Relaxed structures: Fm-3m K2O(110) on Fm-3m BaS(100)

3 cells of K2O(110) on 4 of BaS(100), with [001] along [001]; the film is strained by +0.9% and −4.9% in the plane and +3.0% along its normal. The learned potential PET-MAD placed the film on the substrate, for up to three pairs of terminations. DFT then relaxed up to 6 Å on each side of the interface, with the rest of the substrate held and the rest of the film rigid, and the same atoms of each slab alone.

The interface (24 Ba, 54 K, 27 O and 24 S atoms), relaxed in r2SCAN+rVV10:
129
Lattice="4.517 4.517 0 -9.034 9.034 0 0 0 51.2" pbc="T T F"
S 0.002 0.002 6.899
Ba -2.255 2.259 6.892
S -4.515 4.519 6.899
S 0.002 4.519 6.899
Ba -6.772 6.776 6.892
Ba -2.255 6.776 6.892
S -4.515 9.036 6.899
Ba -6.772 11.293 6.892
Ba 0.004 0.004 10.033
S -2.257 2.264 10.024
S 2.26 2.264 10.024
Ba -4.513 4.521 10.033
Ba 0.004 4.521 10.033
S -6.774 6.781 10.024
S -2.257 6.781 10.024
Ba -4.513 9.038 10.033
S 0 0 13.241
Ba -2.259 2.259 13.241
Ba 2.259 2.259 13.241
S -4.517 4.517 13.241
S 0 4.517 13.241
Ba -6.776 6.776 13.241
Ba -2.259 6.776 13.241
S -4.517 9.034 13.241
Ba 0 0 16.435
S -2.259 2.259 16.435
S 2.259 2.259 16.435
Ba -4.517 4.517 16.435
Ba 0 4.517 16.435
S -6.776 6.776 16.435
S -2.259 6.776 16.435
Ba -4.517 9.034 16.435
S -4.551 9.001 19.482
Ba -2.294 11.251 19.52
Ba 2.173 2.287 19.66
S 0.073 4.583 19.692
Ba -2.222 6.69 19.658
S -0.044 9.015 19.686
S -4.54 13.504 19.693
Ba -2.2 2.322 19.781
Ba -4.604 8.934 22.358
S -2.355 11.208 22.648
S -2.462 6.773 22.89
S -6.774 11.064 22.917
S -2.003 2.496 22.964
Ba -4.506 13.318 23.023
Ba 0.24 4.76 23.126
Ba -0.239 9.069 23.055
O 0.836 5.362 25.535
K -6.099 7.667 25.516
K -3.549 9.95 25.502
O -0.97 9.198 25.678
O -4.317 12.581 25.727
K -0.916 1.329 25.779
K 1.99 3.005 25.779
K -3.176 3.558 25.751
K -1.541 6.519 25.768
K -4.684 5.883 27.85
O -4.979 8.602 27.819
K 0.383 4.934 28
K -7.691 8.904 27.96
K -2.407 8.151 28.129
K -5.372 11.178 28.088
O 0.793 2.343 28.208
O -2.21 5.339 28.213
K -1.769 2.779 28.445
K -6.304 7.246 30.337
K 1.927 3.487 30.391
K -3.403 4.328 30.44
K -1.055 6.452 30.407
O -1.481 9.159 30.419
K -4.108 9.483 30.392
O -4.396 12.115 30.406
K -0.223 1.162 30.457
O 1.598 6.14 30.451
O 0.822 2.355 32.713
K -1.828 2.716 32.708
K 0.461 5.003 32.708
O -2.189 5.366 32.713
K -4.839 5.728 32.708
K -2.55 8.015 32.708
O -5.201 8.377 32.713
K -7.851 8.739 32.708
K -5.562 11.026 32.708
K -0.292 1.239 35.014
K 1.936 3.469 35.014
K -3.303 4.25 35.014
O 1.575 6.119 35.019
K -1.075 6.481 35.014
K -6.314 7.262 35.014
O -1.436 9.13 35.019
K -4.086 9.492 35.014
O -4.448 12.142 35.019
O 0.822 2.355 37.326
K -1.828 2.716 37.321
K 0.461 5.003 37.321
O -2.189 5.366 37.326
K -4.839 5.728 37.321
K -2.55 8.015 37.321
O -5.201 8.377 37.326
K -7.851 8.739 37.321
K -5.562 11.026 37.321
K -0.292 1.239 39.627
K 1.936 3.469 39.627
K -3.303 4.25 39.627
O 1.575 6.119 39.632
K -1.075 6.481 39.627
K -6.314 7.262 39.627
O -1.436 9.13 39.632
K -4.086 9.492 39.627
O -4.448 12.142 39.632
K -1.823 2.72 41.913
K 0.453 4.994 41.912
K -4.834 5.731 41.913
K -2.559 8.005 41.912
K -7.846 8.742 41.913
K -5.57 11.016 41.912
O 0.817 2.351 42.057
O -2.194 5.363 42.057
O -5.205 8.374 42.057
O 1.575 6.113 44.001
O -1.437 9.124 44.001
O -4.448 12.136 44.001
K -0.358 1.163 44.303
K 2.012 3.54 44.308
K -3.369 4.174 44.303
K -0.999 6.551 44.308
K -6.38 7.185 44.303
K -4.01 9.562 44.308

The strained slab of Fm-3m K2O(110) alone (54 K and 27 O atoms), relaxed in r2SCAN+rVV10:
81
Lattice="4.517 4.517 0 -9.034 9.034 0 0 0 32" pbc="T T F"
K -0.371 1.153 6.717
K 2 3.531 6.717
K -3.382 4.165 6.717
K -1.011 6.542 6.717
K -6.393 7.176 6.717
K -4.023 9.553 6.717
O 1.562 6.104 7.034
O -1.449 9.115 7.034
O -4.46 12.127 7.034
O 0.807 2.341 8.961
O -2.204 5.353 8.961
O -5.216 8.364 8.961
K -1.833 2.71 9.113
K 0.442 4.985 9.114
K -4.844 5.722 9.113
K -2.569 7.996 9.114
K -7.855 8.733 9.113
K -5.581 11.007 9.114
K -0.306 1.226 11.382
K 1.924 3.458 11.382
K -3.318 4.237 11.382
O 1.56 6.107 11.444
K -1.088 6.47 11.382
K -6.329 7.249 11.382
O -1.452 9.118 11.444
K -4.099 9.481 11.382
O -4.463 12.129 11.444
O 0.806 2.342 13.688
K -1.844 2.704 13.683
K 0.445 4.991 13.683
O -2.205 5.354 13.688
K -4.855 5.715 13.683
K -2.566 8.002 13.683
O -5.216 8.365 13.688
K -7.866 8.727 13.683
K -5.577 11.014 13.683
K -0.308 1.227 15.989
K 1.921 3.457 15.989
K -3.319 4.238 15.989
O 1.559 6.107 15.994
K -1.091 6.468 15.989
K -6.33 7.249 15.989
O -1.452 9.118 15.994
K -4.102 9.48 15.989
O -4.464 12.129 15.994
O 0.806 2.342 18.301
K -1.844 2.704 18.296
K 0.445 4.991 18.296
O -2.205 5.354 18.301
K -4.855 5.715 18.296
K -2.566 8.002 18.296
O -5.216 8.365 18.301
K -7.866 8.727 18.296
K -5.577 11.014 18.296
K -0.308 1.227 20.602
K 1.921 3.457 20.602
K -3.319 4.238 20.602
O 1.559 6.107 20.607
K -1.091 6.468 20.602
K -6.33 7.249 20.602
O -1.452 9.118 20.607
K -4.102 9.48 20.602
O -4.464 12.129 20.607
K -1.839 2.707 22.887
K 0.437 4.981 22.887
K -4.85 5.719 22.887
K -2.574 7.992 22.887
K -7.861 8.73 22.887
K -5.586 11.004 22.887
O 0.802 2.339 23.032
O -2.21 5.35 23.032
O -5.221 8.362 23.032
O 1.559 6.101 24.976
O -1.452 9.112 24.976
O -4.464 12.123 24.976
K -0.373 1.15 25.278
K 1.997 3.527 25.283
K -3.385 4.162 25.278
K -1.015 6.539 25.283
K -6.396 7.173 25.278
K -4.026 9.55 25.283
